Relaxed structures: Fddd RuAl2(001) on Pnma BaCl2(001)

2 cells of RuAl2(001) on 1 of BaCl2(001), with [100] along [010]; the film is strained by +0.2% and −1.8% in the plane and +0.5% along its normal. The learned potential PET-MAD placed the film on the substrate, for up to three pairs of terminations. DFT then relaxed up to 6 Å on each side of the interface, with the rest of the substrate held and the rest of the film rigid, and the same atoms of each slab alone.

The interface (44 Al, 8 Ba, 16 Cl and 22 Ru atoms), relaxed in r2SCAN+rVV10:
90
Lattice="4.7076 0 0 0 7.8231 0 0 0 56" pbc="T T F"
Cl 3.527 7.705 7.088
Cl 1.17 2.825 7.829
Ba 1.172 5.918 7.767
Cl 3.528 4.966 9.396
Ba 3.517 1.917 9.68
Cl 1.172 7.586 10.342
Cl 1.179 3.673 11.778
Ba 3.531 5.859 12.289
Cl 3.531 1.125 12.757
Cl 1.177 6.699 14.061
Ba 1.177 1.964 14.529
Cl 3.531 4.143 15.024
Cl 3.531 0.231 16.505
Ba 1.177 5.876 17.001
Cl 1.177 2.787 17.468
Cl 3.531 5.036 18.772
Ba 3.531 1.947 19.24
Cl 1.176 7.599 19.748
Cl 1.17 3.697 21.148
Ba 3.519 5.891 21.715
Cl 3.527 1.117 22.156
Cl 1.164 6.675 23.533
Ba 1.172 1.972 23.786
Cl 3.529 4.162 24.407
Al 1.151 6.566 26.68
Al 3.44 7.771 26.777
Al 3.498 2.558 26.888
Ru 3.421 5.175 26.869
Ru 1.115 1.317 26.984
Al 1.079 3.877 26.953
Al 4.677 5.833 29.016
Al 4.616 0.66 29.075
Al 2.279 1.904 29.118
Ru 4.628 3.257 29.127
Al 2.313 4.594 29.122
Ru 2.296 7.137 29.07
Ru 3.464 1.285 31.296
Al 1.106 2.633 31.308
Al 3.462 3.863 31.314
Ru 1.106 5.207 31.295
Al 3.475 6.53 31.267
Al 1.118 7.774 31.282
Al 2.286 0.673 33.495
Al 4.644 1.912 33.493
Ru 2.286 3.248 33.494
Al 4.639 4.585 33.495
Al 2.291 5.824 33.493
Ru 4.64 7.159 33.494
Ru 1.11 1.293 35.699
Al 3.463 2.629 35.697
Al 1.112 3.868 35.699
Ru 3.464 5.204 35.699
Al 1.11 6.541 35.697
Al 3.466 7.78 35.699
Al 4.639 0.673 37.904
Al 2.291 1.912 37.902
Ru 4.64 3.248 37.903
Al 2.286 4.585 37.904
Al 4.644 5.824 37.902
Ru 2.286 7.159 37.903
Ru 3.464 1.293 40.109
Al 1.11 2.629 40.106
Al 3.466 3.868 40.109
Ru 1.11 5.204 40.109
Al 3.463 6.541 40.106
Al 1.112 7.78 40.109
Al 2.286 0.673 42.314
Al 4.644 1.912 42.311
Ru 2.286 3.248 42.312
Al 4.639 4.585 42.314
Al 2.291 5.824 42.311
Ru 4.64 7.159 42.312
Ru 1.109 1.292 44.48
Al 3.46 2.628 44.51
Al 1.115 3.869 44.512
Ru 3.463 5.203 44.48
Al 1.106 6.539 44.51
Al 3.469 7.78 44.512
Ru 4.643 3.246 46.645
Ru 2.289 7.157 46.645
Al 4.654 0.666 46.726
Al 2.279 1.913 46.724
Al 2.301 4.578 46.726
Al 4.633 5.824 46.724
Ru 3.471 1.292 48.796
Ru 1.117 5.204 48.796
Al 1.083 2.62 49.004
Al 3.501 3.88 49.006
Al 3.437 6.531 49.004
Al 1.147 7.791 49.006

The slab of Pnma BaCl2(001) alone (8 Ba and 16 Cl atoms), relaxed in r2SCAN+rVV10:
24
Lattice="4.7076 0 0 0 7.8231 0 0 0 30.72" pbc="T T F"
Cl 3.527 7.705 6.681
Cl 1.17 2.825 7.421
Ba 1.172 5.918 7.36
Cl 3.528 4.966 8.989
Ba 3.517 1.917 9.273
Cl 1.172 7.586 9.935
Cl 1.179 3.673 11.371
Ba 3.531 5.859 11.882
Cl 3.531 1.125 12.35
Cl 1.177 6.699 13.653
Ba 1.177 1.964 14.121
Cl 3.531 4.143 14.616
Cl 3.531 0.231 16.098
Ba 1.177 5.876 16.593
Cl 1.177 2.787 17.061
Cl 3.531 5.036 18.365
Ba 3.531 1.947 18.832
Cl 1.18 7.589 19.335
Cl 1.168 3.681 20.777
Ba 3.515 5.833 21.449
Cl 3.526 1.059 21.723
Cl 1.165 6.743 23.291
Ba 1.17 2.011 23.356
Cl 3.522 3.796 24.039

The strained slab of Fddd RuAl2(001) alone (44 Al and 22 Ru atoms), relaxed in r2SCAN+rVV10:
66
Lattice="4.7076 0 0 0 7.8231 0 0 0 35.84" pbc="T T F"
Al 3.427 0.008 6.837
Al 3.498 2.654 6.837
Al 1.073 3.92 6.837
Al 1.144 6.566 6.837
Ru 1.108 1.331 6.968
Ru 3.462 5.243 6.968
Al 4.629 0.711 9.098
Al 2.295 1.953 9.097
Ru 4.639 3.288 9.118
Al 2.276 4.622 9.098
Al 4.649 5.864 9.097
Ru 2.285 7.199 9.118
Ru 3.462 1.332 11.311
Al 1.108 2.669 11.309
Al 3.463 3.907 11.311
Ru 1.108 5.244 11.311
Al 3.462 6.581 11.309
Al 1.109 7.818 11.311
Al 2.283 0.714 13.511
Al 4.642 1.953 13.509
Ru 2.284 3.288 13.51
Al 4.637 4.625 13.511
Al 2.288 5.864 13.509
Ru 4.638 7.2 13.51
Ru 1.108 1.333 15.716
Al 3.461 2.67 15.714
Al 1.11 3.909 15.716
Ru 3.462 5.245 15.716
Al 1.107 6.582 15.714
Al 3.463 7.82 15.716
Al 4.637 0.714 17.921
Al 2.288 1.953 17.919
Ru 4.638 3.288 17.919
Al 2.283 4.625 17.921
Al 4.642 5.864 17.919
Ru 2.284 7.2 17.919
Ru 3.462 1.333 20.125
Al 1.107 2.67 20.123
Al 3.463 3.909 20.125
Ru 1.108 5.245 20.125
Al 3.461 6.582 20.123
Al 1.11 7.82 20.125
Al 2.283 0.714 22.33
Al 4.642 1.953 22.328
Ru 2.284 3.288 22.329
Al 4.637 4.625 22.33
Al 2.288 5.864 22.328
Ru 4.638 7.2 22.329
Ru 1.107 1.333 24.496
Al 3.458 2.668 24.526
Al 1.112 3.91 24.529
Ru 3.46 5.244 24.496
Al 1.104 6.58 24.526
Al 3.466 7.821 24.529
Al 4.652 0.707 26.743
Al 2.276 1.954 26.74
Ru 4.641 3.286 26.662
Al 2.298 4.618 26.743
Al 4.63 5.865 26.74
Ru 2.287 7.198 26.662
Ru 3.469 1.333 28.813
Ru 1.115 5.244 28.813
Al 1.144 0.009 29.022
Al 1.081 2.66 29.021
Al 3.498 3.921 29.022
Al 3.435 6.572 29.021
